Relaxed structures from a DFT study of interstitial H in amorphous InGaZnO4 (cooled at 3 K/ps)

They can include metastable forms and reference structures, such as a clean host or a free molecule. Learned potentials proposed many of the starting structures, and made any amorphous part.

A periodic cell (24 Ga, 1 H, 24 In, 96 O and 24 Zn atoms, charge +1), relaxed in r2SCAN:
169
Lattice="12.7568 0 0 0 12.7568 0 0 0 12.7568" pbc="T T T"
Zn 2.518 10.656 0.11
O 9.611 1.157 0.221
O 12.369 8.274 0.154
O 4.803 10.338 0.35
O 4.864 3.901 0.374
O 2.502 8.625 0.398
Ga 8.56 9.013 0.429
O 9.795 10.513 0.417
O 5.168 7.34 0.501
O 1.664 5.383 0.625
O 9.517 7.444 0.668
O 5.244 0.714 0.867
Zn 12.57 4.702 0.965
Ga 4.222 8.735 1.101
Zn 5.222 5.608 1.222
In 11.857 10.161 1.165
O 11.775 2.976 1.336
Ga 8.412 4.379 1.321
In 6.232 11.571 1.366
O 2.556 2.357 1.517
Zn 5.759 2.534 1.454
In 1.14 7.406 1.488
Zn 12.476 1.012 1.621
O 2.415 11.797 1.738
O 7.099 5.557 1.756
O 7.629 2.783 1.939
O 7.628 9.718 1.895
Zn 8.915 1.268 1.998
Zn 2.55 4.29 2.046
O 12.195 6.178 2.184
O 11.451 12.072 2.195
O 7.867 12.45 2.422
In 3.61 0.735 2.513
O 9.731 4.802 2.535
O 0.535 9.266 2.581
In 10.261 6.913 2.713
In 9.324 10.969 2.659
O 10.62 9.249 2.781
O 4.15 5.251 2.893
O 3.796 8.998 2.928
O 5.03 11.998 3.116
O 4.963 2.309 3.23
In 11.105 3.305 3.325
O 2.04 6.828 3.293
In 1.971 10.573 3.34
O 12.571 1.406 3.542
O 1.291 3.895 3.541
Ga 7.078 6.08 3.527
Ga 3.872 7.147 3.678
O 5.777 7.37 3.709
Zn 7.251 8.789 3.714
O 9.576 1.965 3.761
O 8.482 7.26 3.751
Zn 7.727 2.841 3.966
Ga 4.778 3.908 4.032
Ga 12.024 9.283 4.051
Zn 4.785 10.287 4.111
Zn 6.676 12.448 4.089
Ga 11.727 12.471 4.115
In 0.496 5.738 4.269
Ga 1.274 2.288 4.438
O 6.597 4.436 4.408
O 2.574 0.936 4.451
O 11.918 7.392 4.506
O 6.669 10.464 4.523
O 0.124 11.01 4.508
O 9.921 11.761 4.5
O 11.635 4.487 4.902
O 7.325 1.227 5.021
O 3.102 10.652 5.101
O 3.617 3.925 5.46
O 3.648 7.136 5.524
In 9.342 0.835 5.68
O 11.133 9.46 5.725
O 11.405 0.587 5.805
Zn 10.279 4.775 6.187
Ga 11.172 7.673 6.178
In 2.98 12.506 6.204
O 0.865 2.513 6.258
O 8.723 3.485 6.301
Ga 3.095 5.538 6.251
O 9.724 6.6 6.335
Zn 9.629 10.608 6.272
Zn 6.958 4.444 6.434
O 1.259 5.688 6.437
O 8.263 9.19 6.38
O 5.197 12.274 6.496
Zn 6.273 1.165 6.6
O 6.933 6.322 6.612
O 1.061 8.869 6.628
In 6.638 10.479 6.687
O 5.151 9.073 6.762
In 3.098 9.16 6.764
O 8.233 12.032 6.782
Zn 5.279 7.191 6.851
In 12.665 10.547 6.893
Ga 12.702 1.063 6.97
Ga 8.257 7.481 7.005
O 1.028 12.321 6.992
Zn 3.852 2.811 7.057
O 5.855 3.005 7.202
Zn 0.65 4.063 7.466
O 4.375 5.579 7.593
O 10.854 11.082 7.83
O 3.402 1.101 7.948
O 11.732 7.545 7.902
O 9.786 1.344 7.994
Ga 9.279 3.13 8.046
O 10.775 4.186 8.091
O 3.205 10.991 8.089
In 0.941 7.147 8.188
O 2.556 3.68 8.327
O 2.898 7.775 8.362
In 4.873 12.266 8.633
O 6.535 0.924 8.663
O 12.598 1.63 8.719
O 8.453 7.776 8.832
In 8.298 12.446 8.821
O 6.687 10.832 8.945
Ga 6.376 2.728 9.043
Ga 3.778 4.869 9.137
Zn 10.316 7.553 9.148
O 0.341 5.089 9.165
O 8 3.596 9.296
O 0.274 10.349 9.275
In 1.91 1.934 9.387
Ga 1.985 11.093 9.434
Ga 10.902 1.29 9.616
Ga 11.057 10.641 9.594
Zn 8.031 9.38 9.697
O 4.958 3.62 9.819
Ga 11.427 4.587 9.854
O 9.215 10.907 10.066
O 10.112 5.945 10.311
O 1.684 12.723 10.274
O 9.062 0.874 10.395
In 3.26 7.964 10.408
O 1.164 7.351 10.453
O 5.203 8.515 10.48
O 11.077 8.883 10.495
O 10.996 2.893 10.581
O 3.406 5.794 10.65
O 11.405 12.401 10.572
Zn 8.433 5.046 10.68
O 4.755 12.11 10.679
O 2.491 10.002 10.874
O 1.636 3.176 11.114
In 0.42 9.143 11.123
H 3.178 0.513 11.196
In 1.401 5.29 11.202
In 5.824 10.362 11.169
O 6.438 2.222 11.335
O 6.686 5.482 11.285
Ga 5.605 4.008 11.506
Ga 0.262 12.499 11.46
O 3.531 1.351 11.555
Zn 6.247 7.319 11.614
Zn 8.346 2.183 11.65
O 7.542 8.932 11.655
Ga 5.434 0.691 11.794
O 12.078 5.219 11.831
In 9.213 12.105 11.896
In 10.955 7.013 11.994
O 7.036 11.967 12.124
O 8.974 3.943 12.362
O 0.374 10.905 12.391
Ga 2.109 2.138 12.548
Zn 10.746 2.838 12.485
O 0.569 1.044 12.674

A periodic cell (24 Ga, 1 H, 24 In, 96 O and 24 Zn atoms, charge +1), relaxed in HSE06:
169
Lattice="12.7568 0 0 0 12.7568 0 0 0 12.7568" pbc="T T T"
O 12.38 8.279 0.148
Zn 2.494 10.648 0.141
O 9.596 1.144 0.213
O 4.887 3.907 0.361
O 2.499 8.636 0.435
Ga 8.57 9.025 0.423
O 4.82 10.337 0.37
O 9.806 10.519 0.406
O 5.158 7.344 0.509
O 1.649 5.388 0.624
O 9.536 7.461 0.644
O 5.252 0.712 0.867
Zn 12.549 4.72 0.962
Ga 4.222 8.739 1.113
Zn 5.22 5.609 1.224
In 11.863 10.154 1.161
O 11.764 2.982 1.341
Ga 8.405 4.365 1.314
In 6.236 11.583 1.366
O 2.568 2.351 1.511
Zn 5.748 2.536 1.458
In 1.138 7.408 1.495
Zn 12.469 1.015 1.623
O 7.102 5.547 1.747
O 2.425 11.795 1.774
O 7.655 9.722 1.898
Zn 8.899 1.266 1.995
O 7.624 2.782 1.951
Zn 2.537 4.29 2.048
O 12.185 6.197 2.185
O 11.45 12.059 2.193
O 7.877 12.432 2.42
In 3.613 0.739 2.53
O 9.736 4.803 2.502
O 0.535 9.272 2.581
In 9.344 10.97 2.642
In 10.249 6.911 2.68
O 10.626 9.247 2.768
O 4.147 5.252 2.893
O 3.801 8.992 2.938
O 5.043 12.011 3.11
O 4.953 2.32 3.232
In 11.086 3.31 3.318
O 2.037 6.817 3.289
In 1.956 10.575 3.355
O 12.569 1.398 3.543
O 1.288 3.895 3.549
Ga 7.079 6.076 3.51
Ga 3.87 7.147 3.681
O 8.487 7.247 3.726
O 5.78 7.359 3.696
Zn 7.243 8.783 3.696
O 9.58 1.964 3.76
Zn 7.725 2.835 3.978
Ga 4.778 3.918 4.033
Ga 12.019 9.277 4.043
Zn 4.77 10.309 4.106
Zn 6.699 12.425 4.089
Ga 11.726 12.465 4.109
In 0.489 5.736 4.262
Ga 1.264 2.286 4.438
O 6.597 4.443 4.406
O 2.579 0.95 4.461
O 11.943 7.399 4.515
O 6.652 10.451 4.534
O 0.117 11.004 4.499
O 9.921 11.752 4.487
O 11.618 4.499 4.876
O 7.34 1.212 5.028
O 3.09 10.666 5.105
O 3.629 3.939 5.464
O 3.657 7.136 5.521
In 9.345 0.804 5.666
O 11.142 9.458 5.72
O 11.397 0.577 5.801
O 0.842 2.516 6.25
Zn 10.277 4.785 6.188
Ga 3.097 5.547 6.247
Ga 11.182 7.675 6.173
In 2.975 12.514 6.209
O 8.718 3.506 6.307
O 9.727 6.617 6.329
Zn 9.63 10.591 6.279
Zn 6.957 4.458 6.435
O 1.264 5.693 6.436
O 8.251 9.19 6.379
O 5.191 12.271 6.507
Zn 6.281 1.154 6.602
O 6.928 6.332 6.66
O 1.074 8.896 6.656
In 6.635 10.473 6.69
O 5.141 9.083 6.791
In 3.1 9.183 6.78
O 8.242 12.027 6.789
Zn 5.268 7.196 6.876
In 12.669 10.554 6.884
Ga 12.694 1.063 6.961
Ga 8.262 7.487 7.011
O 1.02 12.324 6.965
Zn 3.852 2.817 7.061
O 5.855 3 7.197
Zn 0.665 4.071 7.465
O 4.348 5.582 7.607
O 10.871 11.055 7.828
O 3.394 1.097 7.946
O 11.748 7.521 7.888
O 9.789 1.346 7.996
Ga 9.28 3.126 8.038
O 10.768 4.186 8.092
O 3.199 11.003 8.104
In 0.949 7.152 8.187
O 2.553 3.663 8.337
O 2.892 7.785 8.356
In 4.875 12.264 8.631
O 6.534 0.923 8.66
O 12.602 1.617 8.712
O 8.485 7.803 8.824
In 8.29 12.442 8.821
O 6.692 10.838 8.938
Ga 6.375 2.727 9.029
Ga 3.769 4.854 9.144
Zn 10.339 7.549 9.145
O 0.341 5.086 9.173
O 8 3.581 9.291
O 0.278 10.366 9.301
In 1.895 1.927 9.382
Ga 1.991 11.09 9.455
Ga 10.902 1.29 9.612
Ga 11.069 10.647 9.596
Zn 8.03 9.388 9.707
O 4.972 3.628 9.817
Ga 11.425 4.585 9.849
O 9.228 10.914 10.062
O 10.122 5.944 10.316
O 1.69 12.726 10.282
O 9.063 0.857 10.387
O 1.169 7.357 10.448
In 3.258 7.96 10.386
O 5.186 8.528 10.504
O 11.093 8.882 10.494
O 11 2.89 10.578
O 3.381 5.797 10.634
O 11.414 12.409 10.565
Zn 8.439 5.039 10.673
O 4.776 12.11 10.67
O 2.489 9.988 10.883
O 1.651 3.167 11.111
In 0.427 9.143 11.122
H 3.161 0.511 11.183
In 1.394 5.287 11.203
In 5.814 10.363 11.192
O 6.428 2.212 11.334
O 6.69 5.489 11.274
Ga 5.627 4.007 11.499
Ga 0.263 12.496 11.458
O 3.526 1.326 11.572
Zn 8.336 2.166 11.632
Zn 6.237 7.324 11.626
O 7.536 8.942 11.66
Ga 5.416 0.694 11.797
O 12.081 5.235 11.829
In 9.201 12.099 11.889
In 10.971 7.027 11.98
O 7.041 11.948 12.135
O 8.957 3.924 12.357
O 0.374 10.905 12.394
Ga 2.108 2.127 12.547
Zn 10.729 2.826 12.485
O 0.57 1.037 12.677

A periodic cell (24 Ga, 1 H, 24 In, 96 O and 24 Zn atoms, charge -1), relaxed in r2SCAN:
169
Lattice="12.7568 0 0 0 12.7568 0 0 0 12.7568" pbc="T T T"
O 2.53 8.366 0.099
H 2.634 12.509 0.058
O 9.725 1.111 0.22
O 12.388 8.252 0.165
O 4.806 10.4 0.24
O 4.955 3.963 0.362
Ga 8.577 9.016 0.445
O 9.848 10.48 0.44
O 1.652 5.365 0.613
O 5.258 7.454 0.583
O 5.243 0.808 0.734
O 9.536 7.438 0.663
Zn 12.493 4.768 0.891
Ga 4.111 8.81 0.934
Zn 5.256 5.68 1.206
In 11.877 10.112 1.178
In 6.252 11.7 1.242
Ga 8.443 4.374 1.311
Zn 5.83 2.57 1.417
O 11.878 3.059 1.362
In 1.179 7.381 1.431
O 2.528 2.35 1.454
Zn 0.363 0.565 1.827
O 7.119 5.547 1.782
O 7.672 9.714 1.919
Zn 9.003 1.27 1.983
O 7.688 2.76 1.96
Zn 2.54 4.272 2.003
O 12.219 6.194 2.198
O 11.526 11.989 2.271
O 1.966 12.284 2.341
O 7.895 12.47 2.393
In 3.592 0.845 2.61
O 9.739 4.78 2.559
O 0.564 9.247 2.585
In 9.354 10.969 2.642
In 10.26 6.884 2.685
O 3.734 9.061 2.797
O 10.625 9.203 2.795
O 4.164 5.277 2.865
O 5.033 12.057 2.99
O 4.987 2.364 3.176
In 11.181 3.243 3.28
O 2.063 6.853 3.263
In 1.931 10.564 3.406
Ga 7.082 6.097 3.537
O 12.658 1.38 3.605
O 1.403 3.894 3.595
Ga 3.885 7.183 3.625
O 5.78 7.408 3.71
Zn 7.282 8.817 3.726
O 9.632 1.934 3.776
O 8.496 7.26 3.763
Zn 7.794 2.849 3.973
Ga 4.795 3.948 4.014
Zn 4.768 10.331 3.955
Zn 6.697 12.46 4.027
Ga 12.021 9.237 4.05
In 0.53 5.717 4.239
Ga 11.741 12.456 4.152
O 6.62 4.434 4.401
Ga 1.311 2.314 4.532
O 11.988 7.366 4.521
O 6.607 10.502 4.486
O 9.915 11.751 4.509
O 0.091 10.949 4.595
O 2.756 1.134 4.664
O 11.679 4.443 4.869
O 7.342 1.217 5.011
O 3.163 10.65 5.095
O 3.679 3.968 5.471
O 3.667 7.18 5.488
In 9.362 0.82 5.697
O 11.094 9.391 5.717
O 11.434 0.541 5.854
Zn 10.351 4.714 6.181
Ga 3.113 5.579 6.224
Ga 11.209 7.611 6.165
O 8.216 9.17 6.217
In 3.017 12.5 6.246
O 0.847 2.525 6.322
O 8.759 3.463 6.283
O 9.757 6.541 6.306
Zn 9.618 10.573 6.252
Zn 6.975 4.417 6.432
O 1.286 5.683 6.445
O 6.96 6.305 6.538
O 5.234 12.265 6.52
Zn 6.291 1.16 6.601
O 1.104 8.874 6.632
In 6.626 10.497 6.652
Zn 5.323 7.189 6.84
In 3.144 9.146 6.769
In 12.639 10.513 6.847
O 8.243 12.003 6.794
Ga 8.286 7.477 6.888
O 5.195 9.059 6.859
Ga 12.733 1.046 7.031
Zn 3.872 2.814 7.056
O 1.049 12.279 7.06
O 5.887 2.989 7.21
Zn 0.69 4.052 7.544
O 4.392 5.613 7.565
O 10.846 11.032 7.807
O 11.771 7.514 7.876
O 3.455 1.102 7.973
O 9.778 1.331 7.988
Ga 9.296 3.129 8.043
O 3.237 11.014 8.036
O 10.803 4.155 8.127
In 0.978 7.162 8.21
O 2.598 3.678 8.368
O 2.938 7.781 8.39
O 6.551 0.911 8.661
O 8.511 7.804 8.701
In 4.883 12.274 8.673
O 12.615 1.649 8.75
In 8.311 12.437 8.837
O 6.696 10.848 8.975
Ga 6.416 2.712 9.087
Ga 3.807 4.917 9.118
Zn 10.35 7.491 9.1
O 0.334 5.102 9.176
O 0.248 10.268 9.235
O 8.024 3.618 9.267
Ga 1.884 11.141 9.255
In 2.06 1.943 9.528
Ga 10.931 1.29 9.6
Ga 11.099 10.595 9.576
Zn 8.158 9.323 9.705
O 5.039 3.729 9.763
Ga 11.44 4.554 9.935
O 9.261 10.88 10.036
O 1.603 12.703 10.186
O 10.093 5.934 10.28
O 9.07 0.862 10.403
O 1.157 7.375 10.423
In 3.268 7.981 10.474
O 5.208 8.581 10.533
O 11.094 8.829 10.48
O 11.408 12.391 10.54
O 3.407 5.798 10.65
O 10.989 2.844 10.658
Zn 8.419 5.066 10.691
O 2.524 10.065 10.689
O 4.776 12.157 10.759
In 6.019 10.395 11.113
O 6.452 2.26 11.242
O 1.315 3.189 11.165
In 1.403 5.307 11.193
O 6.657 5.578 11.195
In 0.536 9.17 11.2
O 3.462 1.816 11.258
Ga 5.654 4.068 11.472
Ga 0.286 12.473 11.457
Zn 6.248 7.368 11.649
O 7.649 8.85 11.617
Ga 5.054 1.025 11.681
Zn 8.472 2.223 11.653
O 12.076 5.313 11.78
In 10.94 7.088 11.925
In 9.345 12.073 11.879
Zn 3.209 11.323 12.023
O 7.271 11.73 12.168
O 8.803 3.989 12.326
O 0.198 10.893 12.34
Ga 2.071 2.121 12.475
Zn 11.307 2.283 12.501
O 0.373 1.09 12.669

A periodic cell (24 Ga, 1 H, 24 In, 96 O and 24 Zn atoms, charge -1), relaxed in HSE06:
169
Lattice="12.7568 0 0 0 12.7568 0 0 0 12.7568" pbc="T T T"
H 2.6 12.524 0.031
O 2.537 8.361 0.122
O 9.714 1.101 0.213
O 12.397 8.254 0.162
O 4.976 3.971 0.342
O 4.809 10.407 0.255
Ga 8.589 9.031 0.427
O 9.86 10.488 0.431
O 1.636 5.371 0.618
O 5.261 7.459 0.59
O 9.548 7.453 0.631
O 5.253 0.814 0.713
Zn 12.473 4.789 0.896
Ga 4.115 8.81 0.942
Zn 5.251 5.681 1.21
In 11.885 10.102 1.174
In 6.245 11.73 1.23
Ga 8.427 4.359 1.301
Zn 5.811 2.574 1.419
O 11.858 3.079 1.367
In 1.181 7.383 1.435
O 2.541 2.341 1.451
Zn 0.379 0.54 1.834
O 7.115 5.535 1.778
O 7.707 9.704 1.918
Zn 8.983 1.265 1.978
O 7.676 2.756 1.967
Zn 2.522 4.269 2.007
O 12.201 6.218 2.206
O 11.532 11.966 2.272
O 1.991 12.275 2.355
O 7.904 12.446 2.382
O 9.734 4.784 2.523
In 3.587 0.853 2.641
In 10.235 6.883 2.64
O 0.571 9.255 2.583
In 9.371 10.959 2.627
O 3.739 9.058 2.805
O 10.635 9.192 2.783
O 4.159 5.275 2.864
O 5.044 12.075 2.982
O 4.973 2.374 3.179
In 11.157 3.252 3.27
O 2.061 6.841 3.255
In 1.92 10.566 3.419
Ga 7.082 6.088 3.526
O 12.657 1.366 3.601
O 1.399 3.895 3.607
Ga 3.879 7.186 3.628
O 8.496 7.245 3.741
O 5.779 7.391 3.7
Zn 7.257 8.802 3.682
O 9.632 1.933 3.772
Zn 7.788 2.839 3.98
Ga 4.793 3.958 4.016
Ga 12.023 9.226 4.043
Zn 4.753 10.357 3.955
Zn 6.723 12.434 4.022
Ga 11.739 12.448 4.148
In 0.522 5.715 4.23
O 6.618 4.438 4.404
Ga 1.292 2.311 4.533
O 6.596 10.484 4.49
O 9.911 11.744 4.493
O 12.042 7.381 4.551
O 0.086 10.942 4.589
O 2.745 1.138 4.676
O 11.66 4.456 4.841
O 7.355 1.198 5.016
O 3.152 10.665 5.099
O 3.692 3.982 5.479
O 3.671 7.182 5.488
In 9.365 0.794 5.684
O 11.102 9.392 5.71
O 11.424 0.536 5.846
Zn 10.349 4.726 6.182
Ga 3.113 5.587 6.223
Ga 11.225 7.619 6.167
O 0.818 2.53 6.314
O 8.757 3.482 6.287
O 9.767 6.561 6.302
O 8.212 9.177 6.25
Zn 9.621 10.561 6.26
In 3.01 12.507 6.257
Zn 6.977 4.427 6.437
O 1.293 5.686 6.454
O 5.233 12.255 6.533
Zn 6.302 1.147 6.606
O 6.958 6.315 6.583
In 6.623 10.492 6.65
O 1.119 8.903 6.665
In 3.147 9.166 6.789
In 12.646 10.522 6.836
O 8.246 12 6.803
Zn 5.313 7.193 6.863
Ga 8.294 7.479 6.902
O 5.187 9.07 6.874
Ga 12.722 1.048 7.024
O 1.039 12.287 7.027
Zn 3.877 2.821 7.065
O 5.889 2.981 7.209
Zn 0.706 4.058 7.548
O 4.363 5.621 7.582
O 10.866 11.015 7.803
O 11.791 7.499 7.871
O 3.456 1.095 7.971
O 9.78 1.331 7.989
Ga 9.3 3.124 8.035
O 3.227 11.028 8.049
O 10.799 4.153 8.127
In 0.988 7.167 8.217
O 2.598 3.658 8.382
O 2.932 7.8 8.399
O 6.549 0.906 8.661
O 12.616 1.635 8.745
O 8.539 7.815 8.704
In 4.884 12.274 8.671
In 8.304 12.435 8.838
O 6.7 10.848 8.986
Ga 6.415 2.709 9.081
Ga 3.798 4.905 9.129
Zn 10.372 7.486 9.099
O 0.335 5.098 9.189
O 8.026 3.605 9.258
O 0.25 10.283 9.257
Ga 1.888 11.135 9.279
In 2.057 1.934 9.535
Ga 10.934 1.289 9.598
Ga 11.109 10.605 9.576
Zn 8.159 9.332 9.703
O 5.051 3.739 9.761
Ga 11.44 4.548 9.931
O 9.273 10.889 10.029
O 1.595 12.704 10.188
O 10.107 5.931 10.284
O 9.071 0.847 10.395
O 1.157 7.382 10.427
In 3.259 7.977 10.475
O 11.103 8.83 10.481
O 11.412 12.398 10.543
O 3.376 5.802 10.639
O 5.184 8.596 10.563
O 10.993 2.839 10.659
Zn 8.423 5.067 10.676
O 2.517 10.057 10.704
O 4.789 12.157 10.752
In 6.015 10.398 11.119
O 3.457 1.803 11.249
O 6.448 2.258 11.223
O 1.331 3.184 11.173
In 1.393 5.3 11.2
O 6.661 5.592 11.175
In 0.53 9.171 11.197
Ga 5.685 4.073 11.462
Ga 0.287 12.468 11.463
Zn 8.472 2.215 11.634
O 7.644 8.865 11.613
Ga 5.051 1.031 11.666
Zn 6.246 7.378 11.655
O 12.076 5.324 11.781
In 10.958 7.097 11.911
In 9.34 12.071 11.871
Zn 3.219 11.313 12.037
O 7.278 11.709 12.176
O 8.765 3.981 12.316
O 0.194 10.888 12.339
Ga 2.077 2.105 12.477
Zn 11.309 2.264 12.512
O 0.371 1.084 12.677

A periodic cell (24 Ga, 24 In, 96 O and 24 Zn atoms), relaxed in r2SCAN:
168
Lattice="12.7568 0 0 0 12.7568 0 0 0 12.7568" pbc="T T T"
O 12.328 8.296 0.12
O 9.687 1.114 0.248
O 2.377 8.509 0.173
O 4.704 10.456 0.246
O 4.905 3.964 0.384
O 9.82 10.481 0.443
Ga 8.575 8.992 0.533
O 1.633 5.407 0.627
O 5.102 7.453 0.568
O 9.535 7.417 0.668
O 5.162 0.792 0.776
Zn 12.459 4.799 0.873
Ga 4.02 8.855 0.936
Zn 5.2 5.687 1.234
In 11.841 10.143 1.164
In 6.207 11.689 1.248
Ga 8.382 4.387 1.325
Zn 5.78 2.575 1.45
O 11.883 3.08 1.368
O 2.48 2.388 1.514
In 1.1 7.394 1.475
Zn 0.354 0.562 1.825
O 7.071 5.58 1.793
Zn 8.956 1.279 2.012
O 7.639 2.768 1.979
O 7.64 9.718 1.959
Zn 2.477 4.315 2.06
O 2.028 12.254 2.114
O 12.176 6.199 2.209
O 11.511 12.005 2.263
O 7.851 12.473 2.395
In 3.574 0.854 2.635
O 9.692 4.779 2.564
O 0.518 9.264 2.58
In 10.216 6.877 2.683
In 9.32 10.989 2.659
O 3.685 9.079 2.806
O 10.582 9.219 2.775
O 4.118 5.279 2.893
O 5.008 12.047 3.014
O 4.95 2.36 3.217
In 11.149 3.271 3.273
O 2.013 6.853 3.281
In 1.924 10.599 3.317
O 12.628 1.366 3.603
O 1.327 3.897 3.632
Ga 7.04 6.107 3.567
Ga 3.842 7.184 3.624
O 5.736 7.423 3.703
O 9.618 1.947 3.795
O 8.467 7.262 3.789
Zn 7.246 8.819 3.761
Zn 7.763 2.851 3.991
Ga 4.751 3.95 4.043
Ga 11.983 9.253 4.021
Zn 4.745 10.328 3.987
Zn 6.668 12.457 4.052
Ga 11.707 12.473 4.146
In 0.484 5.728 4.281
O 6.578 4.432 4.403
O 11.935 7.385 4.523
O 6.585 10.5 4.527
O 9.895 11.781 4.51
Ga 1.248 2.313 4.561
O 0.088 10.975 4.572
O 2.647 1.068 4.652
O 11.621 4.46 4.88
O 7.332 1.219 5.023
O 3.092 10.663 5.06
O 3.601 3.952 5.477
O 3.618 7.168 5.484
In 9.355 0.83 5.719
O 11.024 9.428 5.666
O 11.442 0.483 5.903
Ga 11.124 7.652 6.146
Zn 10.299 4.721 6.191
O 8.721 3.474 6.316
Ga 3.072 5.576 6.251
O 8.181 9.183 6.311
Zn 9.563 10.587 6.294
In 2.973 12.48 6.257
O 0.801 2.498 6.365
Zn 6.935 4.429 6.431
O 6.904 6.321 6.444
O 9.709 6.552 6.421
O 1.241 5.684 6.458
O 5.177 12.304 6.491
Zn 6.257 1.179 6.594
O 1.047 8.936 6.715
In 3.094 9.159 6.709
In 6.577 10.51 6.697
Zn 5.265 7.185 6.8
O 5.141 9.06 6.827
In 12.553 10.548 6.764
O 8.228 12.021 6.806
Ga 8.187 7.485 6.95
Ga 12.699 1.03 7.107
Zn 3.808 2.808 7.064
O 5.824 3.01 7.195
O 1.012 12.229 7.238
Zn 0.657 4.061 7.566
O 4.395 5.562 7.557
O 10.835 10.993 7.845
O 11.718 7.586 7.854
O 3.385 1.101 8
O 9.78 1.34 8.012
O 3.196 11.008 8.011
Ga 9.28 3.133 8.07
O 10.798 4.151 8.151
In 0.907 7.186 8.214
O 2.919 7.688 8.241
O 2.549 3.658 8.395
O 6.513 0.957 8.66
In 4.824 12.316 8.664
O 12.614 1.585 8.845
O 8.387 7.634 8.777
Zn 10.249 7.125 8.9
O 6.544 10.987 8.905
In 8.248 12.436 8.85
Ga 6.373 2.748 9.05
Ga 3.789 4.877 9.112
Ga 1.746 11.164 9.141
O 0.303 5.141 9.187
O 7.98 3.631 9.268
O 0.172 10.22 9.498
Ga 10.885 1.267 9.648
In 2.04 1.919 9.595
Ga 11.053 10.502 9.602
O 4.966 3.655 9.814
Ga 11.45 4.513 9.984
O 9.184 10.882 10.048
Zn 8.668 8.99 10.055
In 3.352 7.967 10.236
O 10.06 5.832 10.308
O 1.669 12.619 10.3
O 9.029 0.868 10.415
O 1.207 7.434 10.401
O 10.689 8.72 10.393
O 5.232 8.618 10.549
O 2.594 10.036 10.528
O 3.424 5.829 10.613
O 11.353 12.371 10.616
O 10.986 2.821 10.703
Zn 8.355 5.053 10.708
O 4.81 12.197 10.782
In 6.195 10.393 10.965
O 1.345 3.268 11.17
In 1.412 5.389 11.197
O 6.596 5.587 11.197
O 6.43 2.273 11.319
O 3.356 1.67 11.388
In 0.814 9.199 11.409
Ga 5.629 4.069 11.503
Ga 0.242 12.463 11.466
Ga 5.05 1.062 11.723
Zn 8.438 2.219 11.688
Zn 6.187 7.368 11.699
O 7.63 8.813 11.719
O 12.084 5.359 11.774
Zn 3.413 11.209 11.753
In 10.908 7.122 11.861
In 9.324 12.081 11.888
O 7.249 11.724 12.183
O 8.748 3.991 12.347
Ga 2.002 2.238 12.54
Zn 11.265 2.27 12.548
O 0.358 10.954 12.471
O 0.395 1.101 12.666
